Relaxed structures: amorphous Si58Ca28Zr14 oxynitride with 7% N

A learned potential made each cell by melting and quenching, and DFT then relaxed it at 0 K.

A cell of the glass, with its volume free (Ca11N4O59Si22Zr5), relaxed in r2SCAN+rVV10:
101
Lattice="10.9456 0 0 0 10.9456 0 0 0 10.9456" pbc="T T T"
O 4.212 8.621 0.024
Si 3.93 4.499 0.243
Ca 0.707 1.224 0.308
O 3.025 3.142 0.785
Ca 5.391 10.449 1.046
O 8.677 3.702 1.181
O 8.331 7.554 1.253
Ca 6.951 5.397 1.367
Zr 3.892 7.173 1.475
O 4.55 5.097 1.62
Ca 0.592 8.505 1.676
O 0.142 2.91 2.005
O 2.297 0.772 2.125
Si 3.165 2.191 2.136
O 2.082 6.897 2.091
O 9.046 1.282 2.29
O 4.643 1.592 2.342
Si 9.514 2.854 2.261
O 3.644 9.339 2.316
Ca 1.186 4.861 2.546
O 5.621 7.2 2.612
O 9.131 9.66 2.6
Si 8.799 8.061 2.777
O 6.751 10.884 2.872
Si 8.35 0.06 3.069
O 10.18 7.339 3.093
Si 2.644 10.326 3.074
O 2.694 3.095 3.402
O 1.281 9.639 3.531
O 6.727 2.828 3.62
O 7.158 5.396 3.72
O 9.16 3.561 3.78
O 7.667 7.916 3.937
Zr 5.623 1.283 4.029
Si 6.417 6.873 3.962
Si 7.637 3.946 4.291
O 3.558 10.894 4.366
O 8.476 0.327 4.671
O 0.606 5.256 4.683
Ca 0.479 7.95 4.868
Si 2.868 2.817 5.067
O 2.733 6.819 5.07
O 5.446 6.755 5.234
O 4.415 2.276 5.299
O 1.713 1.773 5.515
Si 1.846 5.51 5.686
O 5.643 10.768 5.767
Ca 10.386 3.461 5.853
O 7.535 3.813 5.902
N 2.868 4.253 5.865
O 9.93 9.35 5.898
Si 3.955 10.416 5.88
Si 4.06 7.21 5.959
O 3.949 8.822 5.992
Si 9.301 10.817 6.011
O 8.549 6.148 6.327
O 10.268 1.081 6.408
O 1.202 6.255 7.01
O 6.771 8.558 7.001
Si 6.601 10.114 6.971
Si 7.978 4.901 7.106
N 3.236 0.193 7.205
O 8.052 10.847 7.155
Zr 1.143 1.002 7.415
Ca 4.458 4.067 7.414
O 3.99 6.523 7.43
Ca 9.012 7.907 7.451
O 0.643 3.014 7.574
O 9.138 4.148 7.928
O 6.557 5.181 7.979
O 5.722 10.53 8.312
Si 4.287 0.454 8.491
O 0.212 10.289 8.456
O 4.804 1.993 8.583
O 2.584 4.404 8.745
Zr 2.187 6.558 8.756
O 3.017 8.448 8.833
Si 1.348 3.394 8.982
Ca 5.661 8.156 9.025
O 7.353 2.602 9.159
O 0.457 7.638 9.209
O 1.782 1.823 9.303
O 8.044 7.714 9.409
Si 6.386 5.246 9.637
Ca 8.002 0.437 9.723
Si 0.293 9.208 9.676
Si 5.883 2.435 9.809
O 3.744 10.848 9.914
Zr 9.205 3.526 9.952
O 0.289 4.035 10.027
N 5.251 4.001 10.153
Si 3.001 9.391 10.166
O 9.718 1.653 10.266
O 7.843 5.063 10.256
O 5.745 6.496 10.403
O 9.836 9.209 10.638
O 3.071 5.843 10.704
Si 8.324 8.471 10.776
N 1.481 9.66 10.81
O 6.02 1.264 10.852
O 7.214 9.621 10.941

A cell of the glass, with its volume free (Ca10N4O56Si21Zr5), relaxed in r2SCAN+rVV10:
96
Lattice="11.0059 0 0 0 11.0059 0 0 0 11.0059" pbc="T T T"
O 10.274 3.466 0.034
Si 10.102 8.011 0.211
O 0.517 8.713 0.273
O 4.67 1.377 0.489
Zr 6.466 0.593 0.605
O 8.886 8.946 0.817
Si 3.55 0.321 1.012
O 2.071 0.879 0.986
Ca 7.839 3.407 1.024
Si 4.516 5.081 0.951
O 10.292 6.544 0.955
O 6.29 9.392 0.952
O 7.143 6.909 1.092
Ca 1.905 3.134 1.194
Ca 1.896 7.166 1.404
Si 7.496 8.442 1.487
N 5.303 3.868 1.775
O 4.081 6.382 1.782
O 7.458 1.409 2.189
O 4.212 10.75 2.409
O 1.383 5.041 2.489
O 2.844 8.492 2.997
O 7.648 8.503 3.109
O 2.863 2.409 3.268
Zr 4.664 3.576 3.6
Si 3.567 9.787 3.563
O 7.869 3.465 3.686
Si 7.318 1.846 3.765
O 8.449 6.034 3.851
Ca 4.399 6.971 3.937
O 5.715 1.948 4.047
Si 1.658 5.199 4.046
O 5.904 5.222 4.223
Si 8.517 7.622 4.226
O 10.09 8.07 4.151
O 2.545 10.823 4.35
Si 7.464 4.883 4.424
O 3.223 4.996 4.416
Si 2.433 1.423 4.454
O 1.287 6.695 4.691
O 4.627 9.324 4.723
O 8.011 0.847 4.757
O 0.862 1.631 4.866
O 0.711 4.265 5.049
Ca 6.84 10.058 5.144
Si 0.2 7.755 5.296
O 7.786 8.006 5.584
O 3.377 1.786 5.748
Si 0.359 2.846 5.767
O 7.642 4.806 6.048
O 0.956 9.114 5.975
O 9.814 2.909 6.189
O 5.549 3.123 6.386
Ca 2.996 10.023 6.698
N 10.569 7.276 6.811
Si 4.43 2.094 6.953
Si 6.676 4.052 7.116
O 1.175 2.932 7.186
Ca 0.858 5.367 7.213
O 5.089 0.613 7.261
Si 0.237 8.686 7.496
O 7.22 10.054 7.453
Si 9.312 3.256 7.705
O 7.719 3.042 7.848
Ca 8.345 7.906 7.767
N 2.969 5.996 8.014
O 2.031 0.506 8.15
O 5.934 5.026 8.124
Si 5.82 10.427 8.123
O 4.667 9.251 8.217
O 10.236 9.697 8.191
Si 2.052 2.095 8.343
N 3.619 2.78 8.269
O 9.913 4.649 8.26
O 1.621 8.479 8.427
O 9.908 2.091 8.667
Zr 4.111 4.732 9.011
Ca 8.756 0.141 9.103
Si 2.232 7.051 9.091
O 6.652 7.581 9.607
O 1.268 2.52 9.746
O 0.957 6.169 9.658
O 6.122 10.58 9.711
O 9.524 7.445 9.77
Si 10.681 2.167 10.128
Zr 10.123 5.464 10.23
O 3.273 7.532 10.248
Zr 4.918 8.752 10.229
Ca 1.289 10.464 10.22
O 8.041 5.167 10.406
O 10.454 0.695 10.644
O 7.614 1.669 10.56
O 5.459 5.564 10.638
Si 6.922 6.311 10.579
O 3.29 4.537 10.956
O 3.593 10.048 10.978

A cell of the glass, with its volume free (Ca10N4O56Si21Zr5), relaxed in r2SCAN+rVV10:
96
Lattice="10.9267 0 0 0 10.9267 0 0 0 10.9267" pbc="T T T"
O 8.681 10.696 0.083
Zr 9.535 3.543 0.238
O 0.477 4.917 0.426
N 1.668 7.461 0.756
Ca 8.425 6.681 1.028
O 7.652 2.62 1.116
O 3.018 9.813 1.098
O 10.371 2.022 1.164
Si 0.808 6.11 1.416
Ca 6.038 8.839 1.424
O 3.069 3.854 1.452
O 6.012 0.599 1.559
Si 8.923 10.399 1.634
Zr 4.286 5.596 1.661
O 9.217 4.662 1.928
Si 2.629 8.382 1.858
O 6.434 6.569 2.046
O 10.424 6.885 1.981
O 8.577 8.839 2.024
O 10.581 10.417 2.008
O 4.011 7.559 2.078
O 1.818 1.431 2.322
Si 7.152 1.569 2.255
Si 2.511 2.843 2.613
O 1.77 5.767 2.709
Ca 3.994 0.247 2.804
N 8.434 0.581 2.848
Zr 10.679 8.594 2.916
Zr 10.576 1.472 3.082
N 5.304 4.718 3.256
N 1.848 8.776 3.305
O 3.871 2.437 3.47
Si 9.264 4.509 3.541
Si 6.487 5.919 3.56
O 5.591 9.58 3.627
O 6.423 2.165 3.67
O 1.439 3.449 3.726
O 9.461 2.946 3.878
Si 5.201 3.237 4.024
O 7.908 5.281 4.048
Si 1.235 5.059 4.139
O 10.552 5.276 4.21
O 6.064 7.063 4.626
O 10.118 8.269 4.727
Si 2.572 9.273 4.799
O 2.971 10.816 4.822
Si 5.478 8.57 4.913
Ca 7.188 0.127 5.032
O 10.827 0.592 5.06
O 3.859 8.324 5.246
O 2.109 5.556 5.315
O 5.022 3.424 5.593
O 1.501 8.894 5.993
Si 10.854 8.49 6.132
O 6.29 9.276 6.112
Ca 2.101 1.605 6.245
Si 10.279 0.305 6.576
O 8.736 0.912 6.769
O 9.993 9.637 6.865
Ca 2.789 6.757 6.952
O 0.05 7.154 7.005
O 9.801 3.225 7.209
O 7.138 2.873 7.298
O 4.047 1.62 7.387
O 1.616 3.389 7.561
Zr 5.242 3.392 7.564
O 0.364 0.807 7.7
Si 8.562 2.299 7.701
Si 0.158 3.569 8.147
O 8.682 6.609 8.137
O 3.941 4.837 8.186
O 4.674 7.334 8.218
Si 10.292 6.602 8.357
Ca 6.224 8.886 8.447
O 10.85 5.136 8.559
O 5.845 0.115 8.683
O 6.322 5.308 8.65
Si 4.556 1.047 8.822
Si 4.799 5.971 9.012
O 2.189 6.488 9.174
O 8.709 2.036 9.297
Si 7.636 6.078 9.284
O 5.085 2.464 9.474
O 10.781 7.586 9.598
O 0.158 2.937 9.673
O 2.116 9.126 9.664
O 3.389 0.398 9.781
Ca 2.266 4.259 9.843
Ca 10.624 0.715 9.983
Si 1.48 7.647 9.98
O 7.165 7.376 10.111
O 8.443 5.07 10.247
Ca 6.933 1.187 10.378
O 4.858 9.134 10.398
Si 3.43 9.811 10.397
O 4.525 5.697 10.609

A cell of the glass, with its volume free (Ca10N4O56Si21Zr5), relaxed in r2SCAN+rVV10:
96
Lattice="11.041 0 0 0 11.041 0 0 0 11.041" pbc="T T T"
Si 5.071 4.959 0.156
O 6.663 4.658 0.254
O 8.747 0.665 0.445
Ca 0.063 4.151 0.421
O 9.123 4.973 0.766
Si 7.436 1.464 1.028
Si 7.45 8.77 0.991
O 4.321 0.268 1.148
Si 9.795 10.644 1.152
O 1.918 4.792 1.337
Si 4.454 9.685 1.269
O 7.345 7.204 1.405
Si 7.812 4.43 1.453
O 6.07 9.404 1.515
O 8.017 2.847 1.625
O 4.561 4.702 1.648
Ca 1.546 7.173 1.645
O 8.663 9.553 1.744
Si 3.118 4.25 2.229
O 6.682 0.82 2.276
N 3.35 8.916 2.27
N 10.582 0.253 2.457
O 3.15 2.67 2.546
O 0.147 8.537 2.757
Zr 4.685 1.384 2.854
O 7.436 5.133 2.868
Si 7.105 6.73 2.976
Si 0.162 10.049 3.367
O 5.605 6.949 3.519
O 3.024 5.256 3.563
O 5.664 2.933 3.71
Ca 8.404 0.046 3.831
O 0.506 6.235 3.764
O 8.191 7.575 3.813
Si 3.154 9.638 3.762
O 4.217 10.883 4.046
O 1.642 10.293 4.077
Zr 10.115 7.62 4.407
Si 1.632 5.339 4.489
O 10.176 9.778 4.644
O 1.106 3.905 4.945
Zr 4.327 6.667 5.022
O 3.382 8.677 5.088
Si 5.454 3.31 5.246
O 9.124 1.672 5.389
O 6.893 0.402 5.465
Ca 0.295 1.896 5.454
O 5.217 4.883 5.605
O 4.238 2.342 5.747
O 2.396 6.101 5.738
O 9.188 6.285 5.934
O 6.851 3.008 6.079
Ca 5.36 10.069 6.104
Si 7.73 1.584 6.183
O 5.536 7.602 6.324
O 10.98 7.963 6.254
O 2.144 0.853 6.471
Ca 1.51 9.612 6.517
Ca 7.358 5.201 6.834
Si 3.475 1.59 7
Ca 1.466 4.467 7.1
Si 10.002 6.975 7.17
O 0.293 2.658 7.64
O 4.455 0.505 7.693
O 7.862 1.392 7.805
O 0 5.91 7.861
Si 5.841 7.76 7.939
O 3.223 2.94 7.987
N 6.672 9.247 8.136
N 9.14 7.612 8.435
O 6.501 6.424 8.496
O 4.27 7.871 8.549
O 8.138 4.198 8.741
O 0.75 8.966 8.772
Si 8.219 8.967 8.812
O 9.314 10.226 8.83
O 0.591 0.455 9.088
Si 0.458 2.07 9.108
O 2.227 5.138 9.138
Zr 8.282 2.454 9.386
Si 2.911 3.701 9.417
Zr 0.924 6.928 9.404
Si 10.844 10.116 9.423
Ca 5.523 10.98 9.531
O 10.222 2.511 10.025
O 1.713 2.73 10.022
Ca 8.217 6.157 10.06
Si 4.005 7.724 10.146
O 4.298 3.883 10.233
O 7.781 8.742 10.452
O 6.688 1.718 10.63
O 2.486 7.533 10.575
O 4.437 9.196 10.711
O 4.87 6.507 10.78
O 0.022 6.456 10.946
O 10.695 9.938 11.034

A cell of the glass, with its volume free (Ca10N6O57Si22Zr6), relaxed in r2SCAN+rVV10:
101
Lattice="10.9541 0 0 0 10.9541 0 0 0 10.9541" pbc="T T T"
O 5.368 6.084 0.324
O 5.404 9.986 0.359
Zr 1.406 7.827 0.564
O 10.517 4.299 0.736
O 2.538 0.672 0.798
O 8.042 5.895 1.026
Ca 1.181 2.655 1.051
O 1.841 5.848 1.067
O 5.018 1.989 1.161
Si 8.696 9.784 1.324
Si 6.519 5.69 1.417
O 8.748 0.497 1.489
O 10.523 7.357 1.491
N 3.493 4.128 1.598
O 7.443 8.862 1.831
O 6.245 4.176 1.924
Ca 4.812 8.689 1.964
Si 4.886 3.301 2.13
N 2.312 8.638 2.224
O 0.424 1.014 2.307
Si 2.288 4.993 2.416
Ca 9.798 5.217 2.513
N 9.871 9.67 2.637
Si 9.936 0.433 2.672
O 6.272 6.715 2.717
Zr 2.291 10.888 2.815
O 1.101 4.096 2.987
Si 10.283 8.07 2.975
Si 7.293 7.927 3.179
O 4.213 10.515 3.264
O 2.8 6.122 3.499
O 8.81 7.365 3.523
Si 2.06 7.668 3.632
O 6.818 1.064 3.663
O 4.811 3.047 3.72
O 2.563 1.697 3.898
O 9.507 1.295 3.993
N 0.45 7.448 4.047
O 6.292 8.817 4.052
O 1.225 10.189 4.396
Zr 5.667 10.724 4.643
Si 8.023 1.266 4.73
O 9.802 4.535 4.655
Si 3.786 2.349 4.769
O 3.169 8.09 4.788
Ca 0.795 2.89 4.97
O 7.8 2.781 5.342
O 4.521 1.242 5.698
O 3.159 3.489 5.744
Ca 3.786 5.681 5.712
N 7.835 10.875 5.716
Si 8.993 3.765 5.81
Ca 10.033 6.668 5.769
Si 0.783 10.197 5.937
O 7.99 8.065 5.979
Si 3.483 8.741 6.237
O 10.283 9.412 6.208
O 4.88 9.544 6.239
Si 8.604 9.558 6.401
O 0.77 0.76 6.465
O 5.93 6.015 6.511
O 10.058 2.868 6.599
O 8.45 5.033 6.729
O 2.023 9.361 6.751
O 1.013 5.856 6.905
O 3.869 7.507 7.21
Zr 6.334 8.115 7.363
Si 7.028 5.35 7.486
O 1.295 3.195 7.739
Ca 3.322 2.179 7.866
O 7.987 9.369 7.923
Zr 10.751 1.621 8.125
O 6.632 3.906 8.147
Si 1.166 4.758 8.092
Ca 1.975 7.509 8.38
O 8.539 1.846 8.474
O 7.273 6.599 8.526
O 10.276 10.655 8.729
O 5.578 9.338 8.815
O 2.525 5.193 8.894
Si 7.643 3.022 9.096
O 10.846 5.016 9.133
O 1.747 1.011 9.152
O 4.716 0.834 9.549
Ca 7.631 10.891 9.457
O 0.074 8.042 9.589
O 8.576 4.136 9.826
O 3.097 9.818 9.821
O 4.236 3.361 9.915
Si 10.418 9.555 9.887
Si 4.71 10.128 9.914
O 10.737 2.477 9.999
O 6.712 2.247 10.179
Si 10.158 3.963 10.201
Ca 8.882 6.932 10.24
Si 2.047 0.016 10.359
O 2.967 7.289 10.394
Si 5.112 2.135 10.507
Zr 3.57 5.33 10.706
N 8.973 9.347 10.702
O 0.758 10.029 10.861

A cell of the glass, with its volume free (Ca11N4O59Si22Zr5), relaxed in r2SCAN+rVV10:
101
Lattice="10.8485 0 0 0 10.8485 0 0 0 10.8485" pbc="T T T"
O 7.562 2.504 0.224
O 2.369 2.856 0.214
O 10.369 9.401 0.271
Si 8.719 1.408 0.613
O 2.536 7.842 0.634
O 8.058 10.704 0.682
N 7.855 8.041 0.791
Ca 10.261 5.582 0.915
O 2.26 5.273 1.07
Si 8.899 9.332 1.051
O 3.061 0.439 1.167
O 4.41 3.819 1.745
Ca 0.911 10.633 1.747
Si 2.149 6.737 1.753
N 9.563 1.684 2.023
O 4.904 9 1.958
Si 7.37 7.299 2.217
Zr 2.463 3.486 2.27
O 0.667 6.931 2.312
O 5.869 6.665 2.374
O 0.178 4.051 2.512
O 9.582 9.472 2.534
O 8.445 6.085 2.606
O 6.238 1.451 2.663
O 1.322 1.834 2.715
Ca 4.426 0.104 2.849
Si 10.709 2.505 2.913
O 3.286 6.958 2.891
Si 4.713 7.729 2.909
Zr 5.542 3.129 3.225
O 7.467 8.359 3.452
O 7.446 3.895 3.558
O 1.217 9.995 3.733
O 3.804 2.128 3.842
Ca 8.118 1.718 3.923
Si 8.852 9.046 3.911
Si 8.152 5.264 4.033
O 2.388 4.545 4.07
Ca 0.504 6.052 4.37
O 4.783 8.123 4.506
O 10.359 2.285 4.59
O 8.366 10.432 4.592
O 9.453 5.052 4.908
O 7.074 6.164 4.908
O 9.703 8.101 4.885
O 4.829 4.934 5.024
Si 1.57 10.304 5.212
O 5.921 2.476 5.347
O 3.274 10.233 5.303
Si 3.272 4.558 5.417
Si 4.616 9.261 5.643
N 5.743 10.485 5.551
O 1.554 1.094 5.77
Zr 4.188 1.526 5.846
Si 7.36 10.618 5.914
Si 0.316 2.182 6.044
Si 6.076 5.476 5.963
O 3.281 3.232 6.32
O 2.557 5.676 6.367
O 0.89 9.426 6.374
N 7.816 1.325 6.456
O 0.61 3.755 6.52
O 7.022 4.291 6.61
Si 6.825 2.658 6.861
Zr 9.806 8.112 6.926
O 0.212 6.297 7.003
O 8.191 9.718 7.003
O 4.279 8.549 7.069
Ca 9.228 4.8 7.182
O 5.437 6.255 7.204
Si 1.328 5.135 7.321
O 10.404 1.579 7.363
O 8.492 6.859 7.484
O 4.012 0.493 7.681
O 5.453 2.41 7.744
Si 4.925 7.489 8.145
Ca 2.145 10.276 8.11
Zr 8.713 0.606 8.254
O 7.878 2.783 8.386
O 9.999 9.423 8.61
Si 5.15 1.087 8.681
O 1.62 4.634 8.791
O 6.545 0.319 8.991
O 3.678 6.937 9.143
O 6.091 7.988 9.096
O 1.415 8.456 9.316
Ca 0.496 2.747 9.495
Ca 7.784 6.633 9.616
O 1.732 0.851 9.705
Si 10.688 8.511 9.785
O 3.762 9.481 9.753
Si 7.697 3.613 9.863
O 9.127 4.421 9.946
O 6.455 4.636 9.871
O 4.402 1.609 10.033
O 10.108 7.055 9.971
Si 2.911 8.167 9.97
O 9.578 1.3 10.05
Ca 4.005 4.483 10.35
Si 2.904 1.332 10.706
Ca 5.885 9.549 10.715
